Relaxed structures from a DFT study of an O vacancy in a stack of amorphous HfO2 between Ti3AlC(001) electrodes

They can include metastable forms and reference structures, such as a clean host or a free molecule. Learned potentials proposed many of the starting structures, and made any amorphous part.

A periodic cell (Al24C16Hf63O125Ti56, net moment 0.8 μB), relaxed in r2SCAN:
284
Lattice="11.7866 0 0 0 11.7866 0 0.6227 -0.4848 26.7096" pbc="T T T"
Al 10.197 2.454 0.027
Ti 1.82 8.123 0.01
Al 7.435 11.081 0.028
Al 4.384 2.126 0.078
Al 1.642 10.858 0.079
Al 7.41 5.138 0.236
Al 4.551 7.989 0.178
Ti 0.069 6.661 1.82
Ti 8.953 9.593 1.776
Ti 8.939 0.807 1.934
Ti 0.061 3.7 1.933
Ti 2.986 3.673 1.874
Ti 8.982 6.705 1.947
Ti 5.947 0.712 1.966
C 1.542 2.191 2
C 4.49 5.126 2.041
C 10.377 5.186 1.96
Ti 2.979 6.549 2.03
C 7.472 8.108 1.972
Ti 0.103 9.592 1.994
Ti 6 9.572 2.01
C 4.483 11.008 2
C 10.392 11.065 1.999
Ti 2.995 0.678 2.074
C 7.416 2.215 2.065
Ti 8.887 3.719 2.124
C 1.555 8.084 2.084
Ti 0.083 0.725 2.216
Ti 5.923 3.634 2.153
Ti 5.993 6.609 2.205
Ti 3.073 9.497 2.21
Ti 7.418 2.07 4.136
Al 4.482 2.17 4.115
Al 10.366 2.238 4.102
Ti 1.594 2.337 4.078
Ti 4.346 5.046 4.123
Al 1.528 5.128 4.104
Al 7.479 5.133 4.101
Ti 10.529 5.234 4.068
Ti 1.454 7.933 4.131
Al 4.512 8.067 4.108
Al 10.405 8.121 4.056
Ti 7.549 8.258 4.055
Al 1.541 11.022 4.117
Ti 10.244 11.006 4.091
Ti 4.629 11.079 4.112
Al 7.447 11.06 4.096
Ti 5.982 6.607 5.976
Ti 3.059 9.528 6.045
Ti 3.016 0.72 6.131
Ti 11.795 0.798 6.068
C 1.541 2.203 6.115
Ti 8.966 3.639 6.148
Ti 5.967 3.651 6.148
C 10.397 5.174 6.139
Ti 8.941 6.658 6.053
C 7.432 8.1 6.122
Ti 11.836 9.566 6.122
C 7.428 2.2 6.213
C 4.507 5.127 6.215
Ti 3.001 6.558 6.212
C 1.559 8.098 6.203
C 4.482 11.021 6.212
C 10.377 11.073 6.168
Ti 5.942 0.726 6.326
Ti 3.086 3.595 6.342
Ti 11.894 3.717 6.313
Ti 5.995 9.598 6.252
Ti 8.868 9.622 6.3
Ti 8.876 0.724 6.362
Ti 11.889 6.621 6.388
Al 7.463 5.209 7.95
Al 4.582 7.935 7.993
Al 1.496 11.083 7.95
Al 1.699 5.117 8.106
Al 10.321 8.106 8.054
Al 4.439 2.024 8.218
Ti 1.529 2.08 8.168
Al 10.396 2.247 8.224
Ti 10.185 5.225 8.208
Ti 7.447 7.918 8.205
Ti 1.79 8.468 8.221
Al 7.342 11.104 8.24
Ti 7.413 2.43 8.291
Ti 4.855 5.047 8.313
Ti 4.22 10.938 8.33
Ti 10.419 10.946 8.28
O 4.093 1.112 9.924
O 1.65 5.301 9.928
Hf 11.944 6.915 9.948
O 6.724 11.198 9.954
O 1.289 2.266 10.095
O 10.552 2.638 10.074
O 10.674 5.316 10.114
Hf 3.397 6.572 10.228
O 7.429 8.095 10.245
O 4.189 10.074 10.154
O 7.341 2.408 10.288
O 10.224 10.801 10.252
O 4.744 4.963 10.613
O 1.88 8.065 10.616
Hf 6.567 6.151 10.78
Hf 9.352 8.974 10.776
O 1.364 -0.185 10.931
Hf 11.269 0.704 10.877
Hf 0.291 3.96 10.88
Hf 5.959 1.028 11.008
Hf 5.956 9.533 11.042
O 5.011 7.542 11.161
Hf 2.491 9.973 11.209
O 8.3 5.25 11.423
O 10.944 7.93 11.417
Hf 2.696 1.588 11.452
Hf 8.736 3.167 11.636
O 9.556 1.348 11.853
O 0.417 5.873 11.998
O 8.111 10.101 12.023
O 4.551 2.422 12.087
O 2.17 3.595 12.138
O 5.4 11.174 12.16
O 10.602 3.964 12.412
Hf 10.076 6.07 12.44
O 8.753 7.659 12.513
O 0.794 1.621 12.588
O 3.104 6.32 12.589
O 2.977 -0.061 12.738
O 7.146 1.054 12.664
Hf 4.134 4.311 12.677
O 11.005 11.406 12.706
O 3.677 9.19 12.764
O 6.196 8.706 12.908
O 1.126 9.55 12.856
Hf 8.975 -0.139 13.037
O 5.769 5.66 12.978
Hf 1.137 7.518 12.977
O 7.607 3.478 13.257
Hf 4.644 7.521 13.461
Hf 1.033 11.489 13.573
Hf 7.894 8.745 13.928
O 11.199 7.064 13.993
Hf 4.605 10.816 13.98
Hf 1.048 3.087 14.072
O 9.146 5.56 14.339
O 9.554 9.976 14.275
Hf 6.785 1.888 14.477
O 2.973 4.011 14.494
O 8.699 1.026 14.641
Hf 7.073 5.031 14.566
O 6.828 10.608 14.564
O 4.859 0.971 14.748
O 5.434 3.531 14.667
O 2.041 7.58 14.777
O 11.3 2.25 14.876
O 6.901 7.221 14.916
O 2.109 1.562 14.977
O 4.678 8.957 15.148
O 2.75 10.703 15.195
O 0.712 4.933 15.275
O 4.327 6.516 15.34
O 12.025 11.161 15.41
Hf 10.676 5.921 15.659
Hf 3.837 2.538 15.752
O 7.946 3.254 15.752
Hf 2.565 5.674 15.883
Hf 9.79 2.016 16.049
Hf 10.614 9.831 15.958
Hf 2.858 8.861 16.114
O 8.623 9.005 16.358
Hf 7.585 10.86 16.414
O 6.801 0.94 16.464
O 9.619 -0.23 16.56
O 10.236 4.033 16.587
O 6.645 5.298 16.604
O 11.149 7.856 16.631
Hf 5.81 7.5 16.679
Hf 1.756 0.037 16.823
O 3.474 4.312 16.997
O 9.2 6.301 17.039
O 6.194 9.666 17.225
O 1.423 9.795 17.3
O 2.229 2.036 17.411
Hf 8.396 4.467 17.4
O 2.035 7.087 17.354
O 4.918 2.377 17.594
O 3.71 -0.187 17.668
O 4.007 8.683 17.845
O 8.946 1.958 18.015
O 4.761 6.361 17.974
Hf 9.12 8.016 18.134
O 10.464 9.774 18.146
O 7.141 7.406 18.29
Hf 6.902 1.515 18.36
Hf 5.004 4.398 18.428
Hf 0.495 8.344 18.401
O 7.858 11.435 18.481
Hf 9.907 0.01 18.604
Hf 0.556 2.431 18.668
O 6.982 3.559 18.691
Hf 4.986 10.33 18.717
O 1.675 0.269 19.118
Hf 3.522 1.454 19.051
O 11.808 4.291 19.062
O 8.947 4.984 19.303
Hf 3.35 7.124 19.275
O 10.734 7.254 19.38
O 5.449 0.51 19.509
O 10.9 1.538 19.766
O 3.527 5.19 19.805
O 1.494 7.428 19.894
O 2.029 2.725 19.975
O 8.52 8.57 20.009
O 4.79 2.985 20.102
O 6.087 5.355 20.139
O 0.486 9.685 20.065
Hf 10.685 5.332 20.224
O 6.225 9.586 20.198
Hf 6.756 7.387 20.306
O 3.598 9.98 20.267
O 9.363 -0.355 20.667
O 7.679 1.945 20.732
Hf 7.661 4.099 20.672
O 4.706 7.623 20.7
Hf 1.867 10.975 20.932
O 3.45 0.886 21.119
Hf 9.657 1.554 21.305
O 9.697 3.696 21.413
O 8.083 6.126 21.433
Hf 8.042 10.015 21.383
Hf 11.629 8.339 21.493
Hf 5.37 1.524 21.58
Hf 4.533 4.794 21.563
O 0.83 0.738 21.794
O 11.321 6.224 21.9
Hf 4.835 9.461 21.933
Hf 1.914 2.441 21.962
O 6.194 11.321 22.076
O 6.271 3.49 22.21
O 6.876 8.398 22.275
O 9.837 8.881 22.277
O 3.725 3.146 22.499
O 0.588 3.839 22.594
O 3.064 5.653 22.639
O 1.372 7.708 22.565
O 0.654 10.105 22.606
O 5.678 6.038 22.848
O 3.204 10.558 22.755
O 10.516 1.667 23.076
Hf 7.529 6.611 23.308
O 8.352 10.672 23.312
Hf 1.127 5.82 23.407
O 4.03 8.264 23.363
Hf 10.419 3.814 23.555
O 8.42 4.625 23.648
O 5.125 1.342 23.652
Hf 12.09 0.215 23.765
O 2.17 1.52 23.871
Hf 2.074 9.014 23.925
Hf 6.882 -0.085 24.188
Hf 6.847 3.517 24.282
Hf 4.167 6.446 24.301
Hf 9.695 9.265 24.3
Hf 3.656 -0.025 24.591
O 7.715 1.757 24.599
O 11.294 5.314 24.578
O 5.299 10.529 24.578
Hf 3.548 2.984 24.709
O 4.986 4.437 24.651
O 8.455 7.683 24.692
O 10.696 10.938 24.684
O 2.204 7.083 24.81
O 11.405 8.265 24.752
O 2.226 4.519 24.86
O 1.74 10.888 24.906
O 10.349 3.086 25.359
O 11.967 1.031 25.675
Ti 10.928 4.688 26.542
Al 11.239 7.78 26.528
Ti 7.905 7.484 26.595
Ti 5.155 10.283 26.612
Ti 1.832 1.518 26.669
Ti 7.95 1.809 26.692
Al 2.103 4.609 26.704
Ti 5.392 4.709 26.678
Ti 11.138 10.998 26.655

A periodic cell (Al24C16Hf63O125Ti56, net moment 0.9 μB), relaxed in r2SCAN:
284
Lattice="11.7866 0 0 0 11.7866 0 0.6227 -0.4848 26.7096" pbc="T T T"
Al 10.194 2.454 0.023
Ti 1.817 8.12 0.012
Al 7.434 11.083 0.029
Al 4.378 2.11 0.079
Al 1.644 10.852 0.076
Al 7.41 5.137 0.234
Al 4.55 7.99 0.18
Ti 0.07 6.66 1.82
Ti 8.954 9.592 1.774
Ti 8.941 0.806 1.934
Ti 0.061 3.7 1.933
Ti 2.987 3.669 1.874
Ti 8.983 6.705 1.944
Ti 5.947 0.711 1.97
C 1.542 2.19 1.999
C 4.49 5.125 2.04
C 10.377 5.185 1.958
Ti 2.979 6.547 2.031
C 7.472 8.108 1.97
Ti 0.105 9.592 1.996
Ti 6.001 9.573 2.01
C 4.483 11.006 1.998
C 10.392 11.063 1.998
Ti 2.992 0.674 2.077
C 7.417 2.214 2.064
Ti 5.923 3.632 2.149
Ti 8.887 3.718 2.122
C 1.556 8.083 2.085
Ti 0.083 0.724 2.216
Ti 5.993 6.608 2.204
Ti 3.074 9.496 2.211
Ti 7.419 2.07 4.136
Al 4.483 2.17 4.115
Al 10.366 2.237 4.101
Ti 1.595 2.335 4.078
Ti 4.347 5.045 4.122
Al 1.528 5.126 4.103
Al 7.479 5.131 4.099
Ti 10.529 5.234 4.066
Ti 1.455 7.932 4.131
Al 4.513 8.066 4.108
Al 10.406 8.12 4.055
Ti 7.551 8.256 4.054
Al 1.54 11.021 4.117
Ti 10.244 11.005 4.09
Ti 4.629 11.078 4.111
Al 7.448 11.059 4.096
Ti 5.983 6.606 5.976
Ti 3.059 9.527 6.044
Ti 3.016 0.719 6.131
Ti 11.795 0.797 6.068
C 1.541 2.202 6.114
Ti 5.967 3.65 6.148
Ti 8.966 3.638 6.148
C 10.397 5.173 6.139
Ti 8.942 6.657 6.054
C 7.432 8.099 6.12
Ti 11.836 9.565 6.121
C 7.428 2.199 6.213
C 4.507 5.126 6.215
Ti 3.001 6.557 6.211
C 1.559 8.097 6.204
C 4.482 11.02 6.212
C 10.378 11.072 6.167
Ti 5.943 0.724 6.326
Ti 3.087 3.594 6.342
Ti 11.894 3.717 6.312
Ti 5.996 9.596 6.251
Ti 8.868 9.621 6.299
Ti 8.876 0.723 6.362
Ti 11.889 6.62 6.388
Al 7.464 5.209 7.95
Al 1.496 11.082 7.95
Al 4.583 7.934 7.992
Al 1.701 5.117 8.106
Al 10.322 8.106 8.054
Al 4.44 2.023 8.218
Ti 1.529 2.08 8.167
Al 10.396 2.246 8.224
Ti 10.186 5.224 8.208
Ti 7.447 7.918 8.204
Ti 1.791 8.467 8.221
Al 7.342 11.102 8.239
Ti 7.412 2.429 8.291
Ti 4.855 5.046 8.312
Ti 4.221 10.936 8.329
Ti 10.42 10.945 8.279
O 4.094 1.112 9.924
O 1.651 5.301 9.928
Hf 11.945 6.915 9.947
O 6.725 11.201 9.954
O 1.291 2.269 10.094
O 10.552 2.638 10.075
O 10.674 5.316 10.114
Hf 3.398 6.573 10.228
O 7.429 8.095 10.244
O 4.189 10.072 10.154
O 7.341 2.408 10.288
O 10.227 10.8 10.252
O 4.744 4.963 10.614
O 1.88 8.066 10.614
Hf 6.568 6.151 10.778
Hf 9.352 8.975 10.776
O 1.365 -0.184 10.928
Hf 11.269 0.704 10.878
Hf 0.292 3.96 10.881
Hf 5.959 1.029 11.008
Hf 5.957 9.533 11.039
O 5.013 7.541 11.161
Hf 2.491 9.975 11.209
O 8.3 5.251 11.424
O 10.943 7.93 11.415
Hf 2.696 1.588 11.451
Hf 8.737 3.168 11.634
O 9.554 1.348 11.854
O 0.417 5.874 11.997
O 8.112 10.102 12.021
O 4.55 2.422 12.088
O 2.169 3.595 12.139
O 5.398 11.173 12.158
O 10.605 3.964 12.413
Hf 10.077 6.071 12.438
O 8.753 7.66 12.513
O 0.793 1.621 12.585
O 3.104 6.322 12.591
O 2.975 -0.062 12.737
O 7.143 1.051 12.665
Hf 4.133 4.31 12.676
O 11.005 11.406 12.707
O 3.673 9.187 12.766
O 6.194 8.709 12.907
O 1.124 9.551 12.856
Hf 8.974 -0.139 13.038
O 5.767 5.659 12.979
Hf 1.138 7.519 12.977
O 7.606 3.477 13.255
Hf 4.646 7.522 13.461
Hf 1.032 11.49 13.575
Hf 7.892 8.745 13.927
O 11.198 7.064 13.992
Hf 4.605 10.814 13.979
Hf 1.047 3.087 14.071
O 9.146 5.56 14.338
O 9.552 9.975 14.274
Hf 6.785 1.888 14.476
O 2.973 4.011 14.494
O 8.699 1.027 14.641
Hf 7.073 5.03 14.564
O 6.828 10.608 14.564
O 4.859 0.97 14.747
O 5.433 3.53 14.668
O 2.036 7.58 14.78
O 11.3 2.247 14.875
O 6.898 7.221 14.914
O 2.109 1.561 14.973
O 4.68 8.958 15.148
O 2.751 10.701 15.196
O 0.71 4.931 15.274
O 4.322 6.521 15.344
O 12.026 11.156 15.412
Hf 10.675 5.921 15.657
Hf 3.836 2.536 15.751
O 7.946 3.254 15.751
Hf 2.563 5.673 15.883
Hf 10.612 9.829 15.957
Hf 9.791 2.016 16.05
Hf 2.86 8.858 16.114
O 8.622 9.002 16.358
Hf 7.583 10.858 16.414
O 6.8 0.94 16.464
O 9.617 -0.232 16.559
O 10.235 4.033 16.587
O 6.645 5.3 16.602
O 11.15 7.855 16.63
Hf 5.811 7.498 16.68
Hf 1.756 0.032 16.824
O 3.473 4.312 16.998
O 9.199 6.302 17.037
O 6.195 9.664 17.226
O 1.428 9.792 17.303
O 2.228 2.033 17.41
Hf 8.395 4.468 17.398
O 2.036 7.084 17.356
O 4.917 2.376 17.595
O 3.711 -0.189 17.668
O 4.01 8.68 17.846
O 8.946 1.956 18.015
O 4.763 6.359 17.978
Hf 9.12 8.016 18.135
O 10.464 9.773 18.145
O 7.142 7.403 18.29
Hf 6.902 1.514 18.36
Hf 5.003 4.396 18.429
Hf 0.495 8.342 18.4
O 7.857 11.435 18.482
Hf 9.907 0.009 18.603
Hf 0.556 2.428 18.666
O 6.981 3.56 18.689
Hf 4.985 10.328 18.718
O 1.676 0.266 19.119
Hf 3.522 1.452 19.05
O 11.806 4.289 19.058
O 8.947 4.984 19.302
Hf 3.35 7.121 19.277
O 10.733 7.253 19.381
O 5.449 0.508 19.509
O 10.901 1.536 19.766
O 3.527 5.188 19.806
O 1.493 7.426 19.893
O 2.029 2.725 19.973
O 8.518 8.571 20.01
O 4.792 2.984 20.103
O 6.087 5.353 20.14
O 0.485 9.684 20.065
Hf 10.686 5.33 20.221
O 6.223 9.582 20.199
Hf 6.755 7.387 20.304
O 3.597 9.976 20.268
O 9.362 -0.356 20.669
O 7.679 1.945 20.729
Hf 7.661 4.099 20.671
O 4.706 7.619 20.704
Hf 1.867 10.972 20.931
O 3.451 0.885 21.119
Hf 9.657 1.554 21.304
O 9.698 3.696 21.41
O 8.082 6.127 21.431
Hf 8.04 10.016 21.385
Hf 11.628 8.337 21.491
Hf 5.372 1.522 21.578
Hf 4.535 4.792 21.564
O 0.832 0.737 21.793
O 11.322 6.22 21.899
Hf 4.833 9.456 21.937
Hf 1.917 2.439 21.959
O 6.199 11.321 22.073
O 6.274 3.487 22.212
O 6.873 8.397 22.277
O 9.837 8.877 22.278
O 3.725 3.145 22.499
O 0.592 3.839 22.592
O 3.066 5.652 22.638
O 1.372 7.706 22.563
O 0.652 10.103 22.606
O 3.201 10.553 22.754
O 5.68 6.033 22.855
O 10.517 1.668 23.074
Hf 7.53 6.615 23.305
O 8.35 10.667 23.316
Hf 1.129 5.819 23.404
O 4.025 8.259 23.366
O 5.117 1.331 23.647
Hf 10.424 3.816 23.552
O 8.428 4.63 23.644
Hf 12.09 0.216 23.764
O 2.17 1.519 23.871
Hf 2.066 9.011 23.929
Hf 6.879 -0.086 24.187
Hf 6.858 3.53 24.283
Hf 4.164 6.439 24.304
Hf 9.701 9.263 24.299
Hf 3.658 -0.03 24.585
O 7.708 1.76 24.595
O 11.298 5.317 24.578
O 5.299 10.521 24.57
Hf 3.548 2.979 24.709
O 4.99 4.427 24.655
O 8.461 7.681 24.692
O 10.695 10.94 24.683
O 2.201 7.082 24.811
O 11.415 8.27 24.75
O 2.232 4.52 24.859
O 1.738 10.89 24.907
O 10.353 3.089 25.355
O 11.966 1.032 25.674
Ti 10.93 4.69 26.54
Al 11.243 7.781 26.528
Ti 7.905 7.483 26.593
Ti 5.157 10.285 26.61
Ti 1.832 1.516 26.668
Ti 7.943 1.806 26.691
Al 2.104 4.604 26.703
Ti 5.392 4.715 26.679
Ti 11.139 10.998 26.654

A periodic cell (Al24C16Hf63O125Ti56, net moment 0.8 μB), relaxed in r2SCAN:
284
Lattice="11.7866 0 0 0 11.7866 0 0.6227 -0.4848 26.7096" pbc="T T T"
Al 10.185 2.418 0.037
Ti 1.776 8.131 0.005
Al 4.364 2.193 0.057
Al 1.613 10.858 0.058
Al 7.352 5.147 0.225
Al 4.518 7.982 0.167
Ti 11.824 6.647 1.813
Ti 8.912 9.597 1.776
Ti 5.936 0.699 1.909
Ti 8.918 0.801 1.916
Ti 2.947 3.683 1.876
Ti 11.806 3.68 1.933
Ti 8.953 6.701 1.941
Ti 2.988 0.688 2.038
C 1.52 2.186 1.997
C 7.389 2.207 2.043
C 4.462 5.126 2.031
C 10.343 5.177 1.96
Ti 2.953 6.547 2.028
C 7.443 8.1 1.972
Ti 0.067 9.575 1.977
Ti 5.975 9.568 1.996
C 4.463 11.006 1.986
C 10.367 11.056 1.979
Ti 5.893 3.626 2.135
Ti 8.85 3.716 2.127
C 1.525 8.076 2.077
Ti 0.074 0.703 2.19
Ti 5.963 6.602 2.197
Ti 3.045 9.498 2.202
Ti 7.388 2.06 4.126
Al 4.47 2.16 4.109
Al 10.348 2.221 4.095
Ti 1.585 2.321 4.077
Ti 4.333 5.031 4.118
Al 1.509 5.118 4.1
Al 7.456 5.126 4.099
Ti 10.507 5.229 4.066
Ti 1.432 7.93 4.124
Al 4.496 8.063 4.101
Al 10.384 8.115 4.052
Ti 7.528 8.249 4.057
Al 1.528 11.021 4.107
Ti 10.233 10.997 4.079
Ti 4.619 11.084 4.098
Al 7.433 11.054 4.083
Ti 5.976 6.596 5.977
Ti 3.049 9.526 6.03
Ti 3.016 0.712 6.144
Ti 11.789 0.786 6.072
C 1.536 2.191 6.119
Ti 8.953 3.633 6.144
C 10.389 5.164 6.136
Ti 8.934 6.652 6.057
C 7.424 8.091 6.129
Ti 11.829 9.558 6.122
C 7.424 2.188 6.211
Ti 5.955 3.632 6.163
C 4.5 5.116 6.21
Ti 2.995 6.55 6.199
C 1.552 8.09 6.196
Ti 5.993 9.594 6.247
C 4.479 11.012 6.2
C 10.37 11.062 6.161
Ti 5.942 0.711 6.339
Ti 3.082 3.582 6.347
Ti 11.886 3.706 6.31
Ti 8.859 9.614 6.301
Ti 8.869 0.712 6.359
Ti 11.881 6.613 6.385
Al 7.466 5.202 7.957
Al 4.579 7.935 7.977
Al 1.5 11.072 7.962
Al 1.702 5.11 8.1
Al 10.318 8.101 8.059
Al 4.445 2.006 8.239
Ti 1.521 2.07 8.175
Al 10.391 2.239 8.225
Ti 10.19 5.217 8.206
Ti 7.446 7.913 8.218
Ti 1.801 8.459 8.214
Ti 7.428 2.413 8.296
Ti 4.859 5.043 8.305
Ti 4.232 10.906 8.32
Ti 10.419 10.932 8.274
Al 7.339 11.091 8.263
O 1.674 5.297 9.92
Hf 11.96 6.91 9.947
O 4.165 1.13 9.96
O 6.793 11.173 10.009
O 1.292 2.222 10.116
O 10.546 2.595 10.076
O 10.7 5.303 10.098
Hf 3.419 6.58 10.2
O 4.266 10.101 10.167
O 10.212 10.819 10.241
O 7.394 2.369 10.309
O 7.462 8.09 10.28
O 4.762 4.953 10.6
O 1.906 8.059 10.589
Hf 6.611 6.136 10.816
Hf 9.377 8.973 10.819
Hf 11.307 0.681 10.888
Hf 0.304 3.946 10.867
O 1.408 11.579 10.961
Hf 6.028 1.003 11.059
Hf 5.986 9.51 11.111
O 5.044 7.52 11.164
Hf 2.55 9.956 11.182
O 8.342 5.232 11.441
O 10.979 7.93 11.423
Hf 2.739 1.574 11.466
Hf 8.77 3.126 11.686
O 9.701 1.375 12.003
O 0.44 5.863 11.983
O 4.592 2.426 12.123
O 2.179 3.58 12.127
O 8.183 10.088 12.107
O 5.511 11.169 12.23
O 10.643 3.954 12.393
Hf 10.103 6.053 12.451
O 0.832 1.575 12.631
Hf 4.141 4.333 12.591
O 3.111 6.33 12.561
O 8.814 7.657 12.571
O 3.052 -0.063 12.735
O 7.289 1.046 12.707
O 3.792 9.213 12.712
O 11.067 11.293 12.659
O 1.224 9.503 12.851
O 5.793 5.621 13.012
Hf 1.191 7.485 12.972
O 6.274 8.618 12.954
Hf 9.084 -0.177 13.106
O 7.635 3.477 13.286
Hf 4.661 7.501 13.455
Hf 1.093 11.438 13.542
O 11.275 7.042 14.008
Hf 7.957 8.742 14.02
Hf 4.671 10.811 14.019
Hf 1.08 3.046 14.099
O 9.258 5.511 14.344
O 9.631 9.965 14.38
Hf 6.935 1.86 14.534
O 3.068 4.017 14.473
O 4.941 0.955 14.74
Hf 7.151 4.99 14.686
O 6.868 10.533 14.667
O 8.785 0.792 14.845
O 5.588 3.466 14.83
O 2.138 7.569 14.772
O 11.272 2.357 14.914
O 2.167 1.564 14.994
O 7.038 7.165 15.026
O 4.652 8.92 15.138
O 2.739 10.718 15.179
O 0.791 4.903 15.313
O 4.44 6.455 15.306
O 11.962 11.301 15.345
Hf 10.785 5.896 15.635
Hf 3.964 2.548 15.721
O 8.237 3.256 15.692
Hf 2.666 5.676 15.862
Hf 2.839 8.915 16.138
Hf 10.715 9.836 16.059
Hf 9.946 1.777 16.252
O 8.7 8.991 16.428
O 6.843 0.973 16.461
Hf 7.674 10.871 16.547
O 11.165 7.733 16.6
O 6.684 5.099 16.726
Hf 5.837 7.565 16.66
Hf 1.733 0.155 16.754
O 9.782 -0.286 17.016
O 3.507 4.325 17.008
O 9.315 6.058 17.029
O 10.601 3.667 17.116
O 6.179 9.594 17.134
O 1.196 9.8 17.141
O 2.105 2.124 17.404
O 2.054 7.112 17.366
Hf 8.485 4.2 17.521
O 4.911 2.398 17.603
O 3.635 -0.095 17.695
O 4.765 6.458 17.948
O 3.953 8.835 17.867
O 8.763 2.117 18.002
Hf 9.167 7.828 18.086
O 10.549 9.522 18.167
O 7.176 7.366 18.255
Hf 6.827 1.518 18.377
Hf 12.155 2.826 18.414
Hf 5.061 4.485 18.395
Hf 0.5 8.26 18.374
O 7.256 11.331 18.506
Hf 5.144 10.477 18.695
O 6.931 3.57 18.821
Hf 11.072 -0.338 18.914
O 1.409 0.113 19.023
Hf 3.396 1.585 19.013
O 11.941 4.617 19.255
Hf 3.39 7.255 19.272
O 8.906 5.035 19.358
O 10.801 7.248 19.445
O 5.288 0.647 19.602
O 10.954 1.714 19.636
O 3.492 5.313 19.766
O 1.849 2.738 19.874
O 1.577 7.71 19.975
O 8.568 8.504 19.956
O 12.118 9.867 20.01
O 4.629 3.071 20.071
O 6.051 5.397 20.164
O 6.267 9.577 20.196
Hf 6.774 7.389 20.295
O 3.686 10.083 20.265
Hf 10.611 5.371 20.365
O 9.567 11.39 20.463
Hf 7.62 4.113 20.738
O 4.733 7.673 20.705
O 7.671 1.926 20.765
Hf 1.944 10.991 20.974
O 3.261 0.938 21.064
Hf 9.65 1.544 21.137
Hf 8.159 10.002 21.247
O 9.652 3.689 21.417
Hf 4.421 4.834 21.516
O 8.076 6.133 21.467
Hf 11.649 8.367 21.48
Hf 5.224 1.58 21.554
O 0.717 0.712 21.707
Hf 1.754 2.471 21.85
Hf 4.891 9.517 21.909
O 11.245 6.332 21.991
O 6.066 11.383 22.082
O 6.139 3.489 22.162
O 6.937 8.418 22.247
O 9.858 8.958 22.221
O 3.579 3.163 22.427
O 12.251 3.876 22.566
O 1.336 7.715 22.616
O 0.73 10.099 22.552
O 2.979 5.67 22.659
O 3.231 10.607 22.743
O 5.615 6.055 22.823
O 10.436 1.633 22.982
O 8.359 10.748 23.161
Hf 7.464 6.585 23.323
O 4.04 8.303 23.348
Hf 1.023 5.834 23.46
Hf 10.299 3.731 23.562
O 8.284 4.544 23.606
Hf 12.05 0.229 23.718
O 5.066 1.445 23.662
O 2.085 1.516 23.765
Hf 2.133 9.033 23.902
Hf 6.883 -0.085 24.11
Hf 6.69 3.429 24.245
Hf 4.13 6.467 24.274
Hf 9.614 9.279 24.265
Hf 3.616 0.018 24.579
O 7.676 1.738 24.59
Hf 3.431 2.994 24.645
O 4.873 4.456 24.621
O 11.173 5.238 24.587
O 5.276 10.594 24.595
O 10.713 10.888 24.645
O 8.395 7.679 24.68
O 11.248 8.188 24.749
O 2.183 7.102 24.813
O 2.094 4.5 24.861
O 1.725 10.901 24.87
O 10.201 3.004 25.377
O 11.939 1.039 25.628
Ti 10.851 4.643 26.542
Al 11.148 7.746 26.52
Ti 7.872 7.494 26.594
Ti 5.114 10.277 26.597
Ti 11.123 10.981 26.63
Ti 1.79 1.508 26.664
Ti 7.982 1.842 26.661
Al 2.043 4.601 26.704
Ti 5.33 4.686 26.652
Al 8.045 10.58 26.677
